Relaxed structures from a DFT study of these cases:
- an O vacancy with added SH near the interface of amorphous SiO2 on amorphous InGaZnO4 (model 2)
- an O vacancy near the interface of amorphous SiO2 on amorphous InGaZnO4 (model 2)

They can include metastable forms and reference structures, such as a clean host or a free molecule. Learned potentials proposed many of the starting structures, and made any amorphous part.

A periodic cell (Ga20HIn20O149SSi35Zn20, charge +2, net moment 1 μB), relaxed in r2SCAN:
246
Lattice="11 0 0 0 11 0 0 0 26.7144" pbc="T T T"
O 4.731 3.18 0.001
In 8.372 5.749 0.058
In 0.014 9.031 0.087
Zn 9.002 1.196 0.227
O 6.972 1.452 0.188
O 3.531 9.053 0.175
Zn 10.725 3.52 0.595
O 7.218 3.95 0.558
O 6.714 6.895 0.757
Zn 5.864 0.143 0.929
O 6.79 9.472 0.908
Ga 2.546 10.521 1.108
O 9.723 10.587 1.05
Zn 2.669 7.563 1.243
O 9.748 7.863 1.338
Zn 2.329 2.553 1.7
O 3.945 6.218 1.69
O 4.223 0.061 1.802
O 9.545 2.418 1.8
O 1.436 9.191 1.825
O 1.007 4.085 2.005
O 9.071 5.347 2.079
O 1.606 0.85 2.178
Zn 10.705 6.548 2.331
In 8.442 9.202 2.284
Zn 10.562 0.732 2.47
In 7.889 3.443 2.576
In 5.709 6.634 2.582
O 1.477 6.841 2.936
O 3.436 3.289 3.037
In 2.808 5.241 3.173
O 6.59 2.03 3.384
O 7.446 7.634 3.462
Ga 4.579 10.247 3.453
O 9.005 10.826 3.507
O 6.752 5.067 3.647
Ga 1.612 8.592 3.635
O 3.528 8.752 3.704
O 6.398 10.196 3.748
In 0.05 3.595 3.773
Ga 8.49 5.989 3.821
Zn 4.794 2.392 3.999
O 0.121 1.607 4.22
Zn 1.918 0.837 4.285
O 9.139 4.063 4.384
O 4.429 6.239 4.421
O 10.056 6.742 4.422
O 3.875 0.605 4.491
Ga 7.289 0.703 4.466
O 0.888 10.009 4.63
O 1.514 4.649 5.059
Zn 6.889 8.658 5.12
Zn 10.046 10.995 5.18
Ga 5.733 5.142 5.324
Ga 3.709 7.705 5.434
O 1.784 7.775 5.536
O 8.637 1.304 5.627
O 4.581 3.622 5.61
O 5.037 9.002 5.937
O 8.405 9.535 5.999
Ga 2.753 3.608 6.069
In 0.242 6.329 6.099
O 6.187 0.954 6.215
O 2.304 1.799 6.196
O 6.644 6.747 6.152
In 9.006 3.256 6.369
O 7.04 4.245 6.409
In 4.318 0.037 6.492
Ga 1.097 9.461 6.465
O 10.97 10.962 6.927
O 3.937 6.685 7.037
O 9.541 5.321 7.106
Zn 6.094 2.715 7.221
O 2.694 9.878 7.246
Zn 7.851 0.429 7.297
Ga 7.732 5.812 7.343
Ga 0.863 1.504 7.368
O 10.853 3.027 7.355
Zn 5.528 7.735 7.484
O 10.893 8.311 7.46
Ga 9.087 8.84 7.525
O 2.76 4.093 7.832
O 8.01 2.296 8.083
O 1.039 6.1 8.219
Ga 2.929 5.903 8.329
O 8.28 7.421 8.386
O 4.399 0.627 8.545
Zn 10.92 4.515 8.603
O 8.396 10.152 8.7
Zn 3.324 2.514 8.82
O 1.634 1.474 9.037
O 5.383 3.067 8.971
O 5.426 8.792 8.998
O 7.135 5.321 9.084
In 3.525 9.722 9.155
Ga 0.648 7.8 9.264
O 2.564 7.784 9.591
Ga 8.558 2.712 9.767
O 4.048 5.689 9.821
Ga 5.595 4.652 9.878
Ga 8.722 6.183 9.851
Zn 9.884 10.634 9.923
O 0.504 9.572 10.01
O 9.943 1.558 10.134
O 9.467 4.39 10.077
In 7.093 8.994 10.173
In 5.214 1.31 10.406
O 10.381 7.037 10.397
Ga 0.689 2.039 10.486
O 3.637 2.659 10.789
O 0.994 3.835 10.943
O 7.3 2.098 11.026
O 3.508 10.653 11.034
Ga 3.628 7.087 11.103
O 7.877 7.201 11.156
O 6.117 10.587 11.285
O 8.78 9.814 11.413
Ga 2.75 3.975 11.64
O 5.814 4.751 11.722
In 1.575 10.13 11.719
O 5.257 7.838 11.75
O 0.891 1.075 12.006
Zn 10.452 4.464 12.027
In 9.638 8.045 12.228
O 2.912 5.752 12.276
O 2.752 8.381 12.319
In 7.688 0.401 12.39
Zn 6.718 3.291 12.574
In 4.52 9.655 12.63
In 6.599 6.489 12.684
O 10.87 6.265 13.016
Zn 1.621 7.126 13.256
O 0.3 9.016 13.279
O 6.161 1.711 13.437
O 2.858 3.367 13.378
S 8.392 4.597 13.357
O 10.719 3.145 13.789
O 8.168 7.628 13.765
O 2.216 10.717 13.842
In 1.423 1.837 13.859
H 10.58 6.087 13.925
O 8.597 0.141 14.127
O 5.484 10.392 14.241
In 3.536 5.04 14.31
O 5.307 6.252 14.395
Si 1.019 9.865 14.517
Si 5.589 0.916 14.754
Si 9.66 3.658 14.886
O 2.229 6.483 15.102
O 10.994 10.959 15.121
O 4.152 1.51 15.226
Si 8.216 7.859 15.377
Si 9.411 10.622 15.376
O 4.073 8.241 15.644
O 9.274 9.032 15.643
O 1.749 2.518 15.732
O 8.672 2.674 15.663
Si 5.345 7.246 15.722
O 1.484 8.879 15.69
O 6.675 8.124 15.814
O 6.543 1.159 16.046
O 10.283 4.7 15.97
Si 2.574 7.766 16.074
Si 3.251 2.414 16.206
O 4.012 3.957 16.189
O 8.68 6.609 16.264
O 8.963 0.33 16.749
Si 7.969 1.587 16.658
O 5.141 6.226 16.956
Si 9.546 5.58 17.151
Si 4.768 4.742 17.46
O 2.555 7.536 17.649
O 3.231 1.93 17.727
O 6.084 3.955 17.862
O 8.579 4.687 18.062
O 7.858 2.164 18.152
O 10.558 6.328 18.156
O 0.775 0.789 18.434
Si 7.483 3.654 18.625
O 3.727 4.799 18.662
Si 2.053 1.769 18.826
Si 2.609 7.936 19.223
O 1.434 3.196 19.263
O 9.883 9.778 19.296
O 3.026 9.47 19.485
Si 10.873 0.056 19.588
Si 10.88 6.598 19.741
O 1.167 7.559 19.82
O 2.903 1.09 20.027
O 3.695 7.042 19.992
O 7.374 3.757 20.219
Si 3.842 5.453 20.152
O 9.945 1.147 20.375
O 0.145 5.163 20.467
O 9.717 7.446 20.498
Si 2.571 10.604 20.564
Si 1.283 4.014 20.655
O 5.303 5.245 20.73
Si 9.307 9.008 20.65
O 0.974 10.503 20.652
O 2.679 4.761 21.024
O 7.713 9.064 21.004
Si 6.504 4.435 21.408
Si 9.405 0.614 21.819
O 1 2.906 21.801
O 7.783 0.559 21.933
O 9.833 10.003 21.882
O 3.185 10.466 22.022
O 7.373 5.483 22.242
Si 7.245 10.034 22.249
O 5.838 3.275 22.304
O 5.654 9.902 22.343
O 10.05 1.552 22.962
Si 4.399 10.617 23.049
Si 0.478 2.29 23.191
O 4.849 1.117 23.424
O 9.629 4.982 23.408
O 8.854 7.409 23.402
Si 8.276 5.885 23.514
Si 5.277 2.644 23.651
O 7.828 9.733 23.747
O 1.389 1.228 24.041
O 3.924 3.379 24.223
O 0.498 3.493 24.262
O 0.931 6.031 24.3
Si 8.866 8.678 24.408
O 3.898 9.928 24.416
Si 10.783 4.903 24.506
O 6.431 2.826 24.791
O 3.207 7.355 24.838
O 7.54 5.629 24.903
O 10.283 9.234 24.896
Si 2.042 6.386 25.417
Si 4.001 8.661 25.393
O 5.58 8.306 25.467
Si 1.191 1.268 25.66
Si 3.438 3.536 25.749
O 8.169 8.16 25.816
O 2.723 4.969 25.96
O 10.226 4.92 26.056
O 10.767 1.825 26.205
O 2.356 2.366 26.289
O 1.516 10.811 26.286
Si 6.336 2.907 26.402
O 1.286 7.163 26.623
Si 6.738 8.234 26.552

A periodic cell (Ga20HIn20O149SSi35Zn20, charge +1), relaxed in r2SCAN:
246
Lattice="11 0 0 0 11 0 0 0 26.7144" pbc="T T T"
O 7.002 1.443 0.146
In 8.393 5.786 0.066
In 0.015 9.018 0.062
Zn 9.036 1.143 0.219
O 3.546 9.029 0.182
O 7.253 3.95 0.526
Zn 10.725 3.512 0.602
O 6.688 6.893 0.74
O 6.816 9.478 0.9
Zn 5.91 0.169 0.977
O 9.758 10.529 0.971
Ga 2.558 10.509 1.105
Zn 2.675 7.548 1.258
O 9.75 7.791 1.284
Zn 2.359 2.547 1.706
O 3.957 6.209 1.706
O 4.242 0.042 1.79
O 9.548 2.4 1.783
O 1.449 9.173 1.819
O 1.017 4.072 2.007
O 1.634 0.843 2.148
O 9.066 5.322 2.073
In 8.507 9.198 2.244
Zn 10.717 6.527 2.329
Zn 10.576 0.708 2.417
In 7.888 3.429 2.554
In 5.715 6.642 2.596
O 1.487 6.824 2.944
O 3.495 3.292 3.009
In 2.823 5.223 3.189
O 6.597 1.979 3.319
O 7.46 7.621 3.446
Ga 4.561 10.235 3.45
O 8.942 10.791 3.503
Ga 1.633 8.579 3.634
O 6.743 5.052 3.651
O 3.54 8.725 3.708
In 0.045 3.573 3.771
Ga 8.49 5.976 3.809
O 6.358 10.157 3.76
Zn 4.822 2.36 4.009
Zn 1.921 0.815 4.234
O 0.148 1.606 4.235
Ga 7.372 0.636 4.354
O 9.128 4.06 4.362
O 10.062 6.739 4.391
O 3.862 0.595 4.478
O 4.423 6.231 4.453
O 0.922 9.994 4.625
Zn 10.077 0.061 5.122
O 1.524 4.631 5.053
Zn 6.868 8.651 5.105
Ga 5.731 5.125 5.331
Ga 3.71 7.686 5.473
O 8.602 1.314 5.595
O 4.576 3.609 5.598
O 1.796 7.759 5.551
O 5.013 8.985 5.979
O 8.321 9.532 6.05
Ga 2.756 3.576 6.06
In 0.243 6.336 6.068
O 6.136 0.96 6.236
O 2.344 1.764 6.22
O 6.636 6.743 6.157
In 8.96 3.236 6.333
O 7.01 4.24 6.448
In 4.284 0.052 6.499
Ga 1.097 9.473 6.467
O 10.957 10.949 6.924
O 9.523 5.328 7.041
O 3.937 6.668 7.108
Zn 7.82 0.381 7.221
Ga 0.843 1.502 7.32
Zn 6.086 2.676 7.265
O 10.844 3.031 7.263
O 2.689 9.865 7.278
Ga 7.716 5.81 7.357
Zn 5.542 7.734 7.501
O 10.899 8.299 7.45
Ga 9.098 8.833 7.512
O 2.749 4.05 7.827
O 7.993 2.271 8.056
O 1.036 6.1 8.227
Ga 2.905 5.837 8.343
O 8.317 7.4 8.388
Zn 10.85 4.531 8.491
O 4.41 0.591 8.604
O 8.431 10.156 8.695
Zn 3.327 2.452 8.813
O 1.598 1.501 8.997
O 5.336 3.044 9.017
O 7.049 5.383 9.11
O 5.436 8.712 9.075
In 3.561 9.698 9.176
Ga 0.664 7.792 9.264
Ga 8.553 2.724 9.716
O 2.587 7.796 9.676
O 9.455 4.404 9.937
Ga 5.544 4.646 9.881
Ga 8.739 6.184 9.864
Zn 9.964 10.668 9.853
O 3.854 5.528 9.95
O 0.562 9.573 9.978
O 9.944 1.592 10.102
In 7.173 9.02 10.127
Ga 0.685 2.107 10.438
O 10.406 7.051 10.419
In 5.166 1.278 10.516
O 3.497 2.558 10.83
O 7.305 2.059 10.969
O 1.001 3.826 11.113
O 7.891 7.25 11.127
O 3.584 10.626 11.099
Ga 3.608 7.114 11.178
O 6.186 10.524 11.335
O 8.884 9.849 11.371
Ga 2.859 4.104 11.543
O 5.631 4.691 11.732
In 1.621 10.097 11.705
O 0.836 1.01 11.888
O 5.252 7.73 11.872
Zn 10.473 4.463 12.225
In 9.657 8.075 12.216
In 7.793 0.432 12.314
O 2.823 5.828 12.342
O 2.794 8.442 12.436
Zn 6.751 3.292 12.501
In 6.708 6.347 12.641
In 4.657 9.62 12.686
O 10.838 6.348 13.111
O 5.932 1.718 13.205
S 8.391 4.53 13.283
O 0.348 9.091 13.332
O 3.06 3.442 13.357
Zn 1.574 7.224 13.354
In 1.691 1.926 13.489
O 8.175 7.648 13.735
O 0.061 3.288 13.883
O 2.179 10.908 13.875
H 10.45 6.178 13.986
O 8.587 10.982 14.078
In 3.621 5.17 14.251
O 5.423 10.51 14.373
O 5.441 6.18 14.462
Si 1.039 9.982 14.559
Si 5.565 1.089 14.668
O 2.333 6.582 15.135
O 4.102 1.649 15.266
Si 8.4 7.675 15.335
O 10.934 10.921 15.26
Si 9.357 10.493 15.374
Si 10.858 3.169 15.481
O 6.746 1.623 15.695
O 1.491 2.517 15.713
O 4.291 8.226 15.709
O 9.37 8.905 15.659
O 1.721 9.031 15.662
O 9.473 2.384 15.819
Si 5.488 7.135 15.804
O 9.188 6.384 15.909
O 6.929 7.788 16.02
Si 2.738 7.863 16.079
Si 3.087 2.487 16.191
O 3.764 4.027 16.237
O 10.814 4.477 16.433
Si 8.166 1.632 16.514
O 8.686 0.124 16.701
O 5.098 6.16 17.029
Si 9.723 5.477 17.14
Si 4.669 4.689 17.491
O 3.022 1.928 17.669
O 2.619 7.624 17.655
O 5.976 3.834 17.791
O 8.458 4.757 17.833
O 7.945 2.227 17.995
O 10.46 6.352 18.267
O 0.659 0.838 18.474
Si 7.444 3.675 18.48
O 3.695 4.742 18.744
Si 1.947 1.792 18.867
Si 2.623 7.953 19.24
O 1.378 3.236 19.304
O 9.836 9.79 19.349
O 3.034 9.483 19.541
Si 10.808 0.072 19.647
Si 10.87 6.628 19.816
O 1.173 7.572 19.813
O 2.863 1.11 20.006
O 3.686 7.029 20.01
O 7.35 3.8 20.08
Si 3.83 5.444 20.21
O 9.89 1.165 20.436
O 0.14 5.197 20.545
O 9.741 7.481 20.604
Si 2.552 10.63 20.586
Si 1.26 4.035 20.718
Si 9.286 9.027 20.718
O 0.954 10.525 20.665
O 5.294 5.245 20.781
O 2.665 4.764 21.09
O 7.693 9.075 21.051
Si 6.529 4.399 21.356
O 0.969 2.891 21.819
Si 9.363 0.633 21.888
O 9.819 10.032 21.931
O 7.743 0.563 21.992
O 3.175 10.537 22.039
O 5.89 3.207 22.236
O 7.433 5.399 22.207
Si 7.217 10.03 22.305
O 5.626 9.88 22.376
O 10.016 1.58 23.016
Si 4.386 10.628 23.08
Si 0.463 2.292 23.227
O 4.88 1.112 23.446
O 9.675 5 23.404
O 8.788 7.4 23.363
Si 8.288 5.853 23.503
Si 5.327 2.642 23.624
O 7.827 9.728 23.783
O 1.387 1.218 24.034
O 3.978 3.395 24.182
O 0.523 3.504 24.278
O 0.97 6.029 24.291
Si 8.867 8.639 24.405
O 3.863 9.931 24.426
Si 10.812 4.918 24.521
O 6.488 2.835 24.748
O 3.244 7.348 24.823
O 10.312 9.133 24.845
O 7.565 5.592 24.893
Si 2.082 6.379 25.412
O 5.598 8.344 25.446
Si 4.012 8.661 25.4
Si 1.226 1.259 25.664
Si 3.482 3.527 25.717
O 8.169 8.123 25.809
O 2.769 4.959 25.933
O 10.247 4.933 26.061
O 10.807 1.825 26.204
O 2.404 2.357 26.252
O 1.556 10.797 26.262
Si 6.386 2.904 26.367
O 1.322 7.148 26.613
Si 6.739 8.242 26.554
O 4.779 3.17 26.668

A periodic cell (Ga20HIn20O149SSi35Zn20, charge +1), relaxed in r2SCAN:
246
Lattice="11 0 0 0 11 0 0 0 26.7144" pbc="T T T"
In 8.419 5.805 0.099
In 10.991 9.03 0.052
Zn 9.022 1.16 0.23
O 6.988 1.469 0.178
O 3.528 9.043 0.165
Zn 10.735 3.51 0.6
O 7.238 3.975 0.555
O 6.717 6.916 0.749
O 6.791 9.491 0.901
Zn 5.888 0.176 0.964
O 9.739 10.54 0.981
Ga 2.538 10.516 1.096
Zn 2.661 7.562 1.244
O 9.723 7.795 1.276
Zn 2.352 2.544 1.72
O 3.952 6.232 1.696
O 4.221 0.057 1.781
O 9.552 2.416 1.798
O 1.428 9.178 1.811
O 1.023 4.08 2.006
O 9.083 5.33 2.103
O 1.615 0.843 2.155
In 8.485 9.222 2.246
Zn 10.707 6.556 2.339
Zn 10.564 0.716 2.429
In 7.892 3.444 2.574
In 5.718 6.653 2.584
O 1.477 6.836 2.947
O 3.484 3.304 3.02
In 2.819 5.239 3.177
O 6.599 2.008 3.349
Ga 4.551 10.257 3.441
O 7.458 7.641 3.453
O 8.932 10.808 3.522
Ga 1.611 8.596 3.628
O 6.748 5.072 3.652
O 3.517 8.752 3.701
O 6.35 10.185 3.748
In 0.039 3.594 3.761
Ga 8.489 5.994 3.831
Zn 4.821 2.387 4.011
Zn 1.912 0.83 4.239
O 0.152 1.633 4.252
Ga 7.362 0.66 4.383
O 9.139 4.08 4.398
O 4.428 6.25 4.429
O 10.052 6.762 4.429
O 3.85 0.621 4.471
O 0.903 10.012 4.621
Zn 10.081 0.093 5.131
O 1.517 4.643 5.067
Zn 6.866 8.68 5.097
Ga 5.731 5.148 5.329
Ga 3.698 7.712 5.441
O 1.776 7.776 5.547
O 8.612 1.338 5.619
O 4.578 3.632 5.609
O 5.009 9.009 5.95
Ga 2.755 3.601 6.078
In 0.244 6.33 6.093
O 8.297 9.557 6.078
O 6.15 0.966 6.218
O 6.642 6.751 6.157
O 2.351 1.787 6.26
In 8.997 3.248 6.374
O 7.033 4.25 6.426
In 4.282 0.069 6.479
Ga 1.079 9.476 6.459
O 10.958 10.96 6.935
O 9.54 5.325 7.12
O 3.935 6.692 7.051
Zn 7.827 0.393 7.237
Zn 6.102 2.696 7.219
Ga 7.726 5.814 7.349
O 2.676 9.886 7.253
Ga 0.862 1.492 7.37
O 10.849 3.017 7.369
Zn 5.532 7.758 7.473
O 10.878 8.313 7.467
Ga 9.074 8.85 7.536
O 2.757 4.094 7.844
O 8.012 2.276 8.093
O 1.038 6.106 8.228
Ga 2.929 5.9 8.331
O 8.278 7.423 8.406
O 4.39 0.623 8.559
Zn 10.913 4.52 8.585
O 8.398 10.162 8.73
Zn 3.313 2.498 8.815
O 5.381 3.067 8.972
O 5.421 8.766 9.027
O 1.617 1.469 9.055
O 7.132 5.322 9.099
In 3.53 9.718 9.146
Ga 0.643 7.801 9.26
O 2.559 7.792 9.608
Ga 8.555 2.711 9.761
O 4.034 5.68 9.838
Ga 5.589 4.65 9.877
Ga 8.721 6.186 9.854
Zn 9.893 10.645 9.916
O 0.496 9.566 10.03
O 9.467 4.392 10.084
O 9.928 1.564 10.195
In 7.114 9.006 10.158
In 5.222 1.31 10.393
O 10.386 7.031 10.409
Ga 0.683 2.045 10.499
O 3.638 2.655 10.794
O 7.294 2.106 11.033
O 0.998 3.835 10.966
O 3.516 10.646 11.037
Ga 3.625 7.094 11.105
O 7.882 7.207 11.165
O 6.132 10.59 11.292
O 8.795 9.82 11.43
Ga 2.76 3.979 11.635
O 5.804 4.754 11.729
In 1.585 10.132 11.72
O 5.252 7.828 11.77
O 0.903 1.074 12.015
Zn 10.443 4.479 12.009
In 9.644 8.05 12.226
O 2.906 5.758 12.284
O 2.755 8.387 12.335
In 7.715 0.415 12.379
Zn 6.704 3.29 12.571
In 4.539 9.658 12.619
In 6.604 6.489 12.683
O 10.868 6.263 13.023
Zn 1.614 7.134 13.256
O 0.304 9.012 13.296
O 2.873 3.374 13.381
S 8.39 4.589 13.359
O 6.183 1.707 13.452
O 10.715 3.131 13.8
O 8.179 7.619 13.777
In 1.435 1.846 13.856
H 10.576 6.083 13.93
O 2.213 10.729 13.859
O 8.574 0.12 14.144
In 3.541 5.056 14.299
O 5.466 10.39 14.256
O 5.316 6.256 14.406
Si 1.019 9.871 14.526
Si 5.594 0.913 14.757
Si 9.655 3.651 14.885
O 2.23 6.49 15.108
O 10.985 10.957 15.131
O 4.161 1.526 15.223
Si 8.219 7.854 15.385
Si 9.405 10.614 15.386
O 1.757 2.531 15.732
O 8.666 2.674 15.672
Si 5.35 7.254 15.728
O 4.077 8.246 15.654
O 1.488 8.891 15.705
O 9.277 9.024 15.665
O 6.679 8.132 15.821
O 10.278 4.698 15.968
O 6.538 1.15 16.06
Si 2.576 7.772 16.078
Si 3.26 2.429 16.199
O 4.022 3.972 16.188
O 8.667 6.603 16.283
Si 7.965 1.582 16.664
O 8.961 0.327 16.759
O 5.151 6.238 16.968
Si 9.55 5.575 17.154
Si 4.778 4.751 17.459
O 3.245 1.944 17.721
O 2.56 7.535 17.654
O 6.098 3.967 17.857
O 8.599 4.678 18.08
O 10.57 6.327 18.148
O 7.855 2.16 18.159
O 0.79 0.794 18.419
Si 7.489 3.653 18.63
O 3.74 4.798 18.665
Si 2.063 1.777 18.814
Si 2.618 7.936 19.226
O 1.44 3.201 19.255
O 9.9 9.78 19.276
O 3.038 9.47 19.486
Si 10.886 0.06 19.574
Si 10.886 6.599 19.735
O 1.176 7.557 19.823
O 2.916 1.096 20.011
O 3.704 7.041 19.993
O 7.372 3.754 20.223
Si 3.848 5.451 20.156
O 9.957 1.153 20.353
O 0.146 5.163 20.459
O 9.72 7.451 20.479
Si 9.313 9.015 20.63
O 0.988 10.511 20.639
Si 2.585 10.613 20.557
Si 1.284 4.013 20.651
O 5.304 5.239 20.743
O 2.678 4.765 21.02
O 7.718 9.078 20.977
Si 6.497 4.413 21.42
Si 9.411 0.621 21.799
O 1.003 2.902 21.79
O 7.788 0.569 21.896
O 9.843 10.011 21.854
O 3.202 10.489 22.013
Si 7.255 10.044 22.23
O 5.822 3.237 22.286
O 7.356 5.441 22.281
O 5.663 9.907 22.327
O 10.053 1.555 22.943
Si 4.411 10.613 23.052
Si 0.481 2.291 23.186
O 9.638 5.004 23.411
O 8.795 7.416 23.364
O 4.872 1.101 23.457
Si 8.27 5.883 23.535
Si 5.287 2.635 23.662
O 7.855 9.76 23.718
O 1.395 1.232 24.03
O 3.933 3.374 24.218
O 0.494 3.497 24.247
O 0.948 6.023 24.291
Si 8.871 8.677 24.381
O 3.889 9.905 24.395
Si 10.79 4.909 24.511
O 6.451 2.85 24.782
O 3.223 7.34 24.828
O 10.317 9.165 24.829
O 7.573 5.64 24.942
Si 2.054 6.38 25.414
Si 4.003 8.651 25.39
O 5.585 8.315 25.455
Si 1.207 1.268 25.655
Si 3.453 3.533 25.75
O 8.164 8.199 25.793
O 2.736 4.963 25.955
O 10.245 4.921 26.06
O 10.784 1.829 26.194
O 2.376 2.361 26.278
O 1.534 10.806 26.258
Si 6.364 2.929 26.401
Si 6.741 8.257 26.547
O 1.295 7.157 26.613
O 4.754 3.189 26.704

A periodic cell (Ga20HIn20O149SSi35Zn20, charge +1), relaxed in r2SCAN:
246
Lattice="11 0 0 0 11 0 0 0 26.7144" pbc="T T T"
In 10.976 9.017 0.042
In 8.427 5.828 0.123
Zn 9.001 1.143 0.224
O 6.971 1.479 0.164
O 3.51 9.041 0.152
Zn 10.713 3.495 0.59
O 7.215 3.987 0.559
O 6.714 6.935 0.75
O 6.758 9.502 0.901
Zn 5.869 0.197 0.969
O 9.716 10.519 0.976
Ga 2.518 10.504 1.091
Zn 2.65 7.558 1.236
O 9.695 7.761 1.248
Zn 2.326 2.516 1.717
O 3.932 6.22 1.679
O 4.199 0.049 1.78
O 9.535 2.401 1.801
O 1.41 9.161 1.807
O 1.002 4.059 2.001
O 9.074 5.308 2.11
O 1.586 0.819 2.157
In 8.457 9.195 2.229
Zn 10.688 6.542 2.336
Zn 10.535 0.685 2.429
In 7.861 3.424 2.562
In 5.697 6.639 2.569
O 1.456 6.817 2.944
O 3.473 3.284 2.994
In 2.792 5.212 3.15
O 6.571 1.969 3.318
O 7.44 7.62 3.443
Ga 4.524 10.236 3.434
O 8.902 10.776 3.512
O 6.718 5.049 3.63
Ga 1.592 8.575 3.624
In 10.993 3.553 3.735
O 3.497 8.729 3.696
Ga 8.463 5.971 3.827
O 6.319 10.154 3.754
Zn 4.794 2.35 3.987
Zn 1.873 0.797 4.24
O 0.114 1.599 4.25
Ga 7.332 0.63 4.369
O 9.103 4.058 4.39
O 4.389 6.222 4.411
O 10.03 6.749 4.411
O 3.815 0.595 4.465
O 0.871 9.983 4.618
O 1.492 4.597 5.039
Zn 10.037 0.058 5.134
Zn 6.845 8.658 5.096
Ga 5.69 5.116 5.299
Ga 3.679 7.682 5.437
O 1.754 7.755 5.545
O 8.57 1.312 5.606
O 4.547 3.593 5.58
Ga 2.723 3.542 6.046
In 0.24 6.275 6.039
O 4.976 8.984 5.96
O 6.607 6.733 6.101
O 8.281 9.544 6.075
O 6.106 0.938 6.208
O 2.31 1.734 6.264
In 8.955 3.217 6.363
O 6.991 4.226 6.405
In 4.24 0.041 6.477
Ga 1.05 9.453 6.455
O 10.919 10.932 6.935
O 3.929 6.655 7.044
O 9.498 5.314 7.069
Zn 7.777 0.367 7.232
Zn 6.056 2.67 7.198
O 10.82 3.006 7.332
Ga 7.684 5.8 7.294
O 2.635 9.864 7.27
Ga 0.811 1.469 7.38
Zn 5.526 7.723 7.471
O 10.855 8.319 7.501
Ga 9.04 8.844 7.549
O 2.758 4.019 7.813
O 7.966 2.241 8.08
O 1.048 6.058 8.128
Ga 2.915 5.812 8.281
O 8.206 7.41 8.355
Zn 10.829 4.527 8.536
O 4.354 0.594 8.564
O 8.339 10.136 8.744
Zn 3.25 2.422 8.808
O 5.342 3.033 8.949
O 6.985 5.38 9.044
O 5.393 8.731 9.024
O 1.536 1.422 9.082
In 3.523 9.684 9.149
Ga 0.617 7.714 9.198
O 2.475 7.825 9.64
Ga 8.491 2.665 9.762
Ga 5.492 4.619 9.844
O 3.944 5.669 9.838
Ga 8.58 6.162 9.788
O 9.347 4.367 9.973
Zn 9.778 10.666 9.965
O 9.894 1.555 10.174
O 10.353 6.786 10.202
In 7.026 9.005 10.219
O 0.196 9.329 10.338
In 5.189 1.309 10.394
Ga 0.622 2.078 10.528
O 3.593 2.646 10.769
O 0.959 3.887 10.892
O 7.239 2.042 11.03
O 3.45 10.599 11.033
Ga 3.548 7.085 11.14
O 7.925 7.224 11.197
O 6.035 10.584 11.333
O 8.664 9.829 11.463
Ga 2.709 3.964 11.623
O 5.756 4.685 11.681
Zn 10.513 4.987 11.672
O 5.233 7.792 11.771
In 1.55 10.171 11.767
In 9.891 8.178 11.908
O 0.897 1.126 12.041
O 2.859 5.734 12.292
O 2.708 8.358 12.399
In 7.605 0.377 12.483
Zn 6.74 3.275 12.551
In 6.606 6.38 12.606
In 4.461 9.624 12.659
O 10.754 6.494 12.869
S 8.475 4.56 13.197
Zn 1.492 7.09 13.319
O 0.283 9.165 13.322
O 2.813 3.352 13.361
O 6.214 1.751 13.536
H 9.379 6.829 13.846
In 1.356 1.873 13.95
O 2.252 10.787 13.893
O 8.578 7.413 14.005
O 10.539 2.848 14.09
O 8.649 0.116 14.153
O 5.492 10.413 14.21
In 3.513 5.02 14.289
O 5.341 6.201 14.333
Si 1.061 9.916 14.555
Si 5.591 0.91 14.796
Si 9.516 3.672 14.945
O 2.26 6.466 15.134
O 0.057 10.983 15.239
O 4.17 1.531 15.26
Si 9.457 10.709 15.442
O 4.122 8.234 15.547
Si 5.397 7.243 15.614
Si 8.32 7.883 15.575
O 6.723 8.14 15.59
O 8.33 2.905 15.737
O 1.537 8.879 15.682
O 1.825 2.666 15.769
O 9.241 9.149 15.857
O 10.13 4.774 15.98
O 6.524 1.032 16.12
Si 2.635 7.773 16.051
Si 3.316 2.484 16.232
O 4.133 3.997 16.184
O 8.599 6.724 16.634
O 9.059 0.565 16.741
Si 7.89 1.663 16.698
O 5.247 6.289 16.905
Si 9.549 5.579 17.274
Si 4.847 4.824 17.449
O 2.678 7.599 17.636
O 3.299 2.004 17.756
O 6.151 4.077 17.941
O 7.759 2.149 18.226
O 8.688 4.634 18.238
O 10.665 6.286 18.196
O 0.831 0.854 18.414
O 3.765 4.911 18.617
Si 7.508 3.656 18.721
Si 2.097 1.837 18.828
Si 2.686 7.994 19.21
O 1.47 3.258 19.275
O 9.923 9.832 19.251
O 3.089 9.533 19.471
Si 10.916 0.109 19.551
Si 10.962 6.636 19.765
O 1.24 7.613 19.795
O 2.933 1.151 20.036
O 3.756 7.105 20.01
Si 3.898 5.511 20.131
O 9.986 1.2 20.333
O 7.394 3.717 20.316
O 0.226 5.231 20.543
O 9.784 7.503 20.477
Si 9.35 9.061 20.608
O 1.012 10.539 20.612
Si 2.609 10.656 20.55
Si 1.347 4.06 20.68
O 5.363 5.278 20.686
O 2.759 4.794 21.013
O 7.752 9.109 20.952
Si 6.485 4.429 21.45
Si 9.429 0.664 21.772
O 1.068 2.943 21.816
O 9.868 10.059 21.833
O 7.806 0.603 21.869
O 3.212 10.509 22.01
Si 7.274 10.076 22.201
O 5.739 3.284 22.296
O 7.319 5.457 22.332
O 5.682 9.935 22.303
O 10.068 1.599 22.917
Si 4.426 10.621 23.044
Si 0.5 2.315 23.185
O 9.615 5.007 23.43
O 8.785 7.429 23.372
O 4.881 1.105 23.471
Si 8.258 5.9 23.563
Si 5.251 2.65 23.671
O 7.871 9.792 23.691
O 1.392 1.239 24.033
O 3.886 3.359 24.233
O 0.488 3.504 24.265
O 0.93 6.029 24.288
Si 8.864 8.702 24.372
O 3.897 9.898 24.377
Si 10.776 4.913 24.519
O 6.422 2.888 24.779
O 3.207 7.337 24.82
O 10.316 9.175 24.819
O 7.572 5.676 24.978
Si 2.037 6.38 25.41
O 5.569 8.302 25.449
Si 3.991 8.648 25.378
Si 1.186 1.262 25.654
Si 3.423 3.53 25.765
O 8.147 8.255 25.788
O 2.711 4.965 25.962
O 10.24 4.924 26.072
O 10.758 1.815 26.189
O 2.346 2.358 26.294
O 1.516 10.8 26.254
Si 6.343 2.945 26.399
Si 6.724 8.271 26.54
O 1.28 7.16 26.608
O 4.731 3.189 26.711
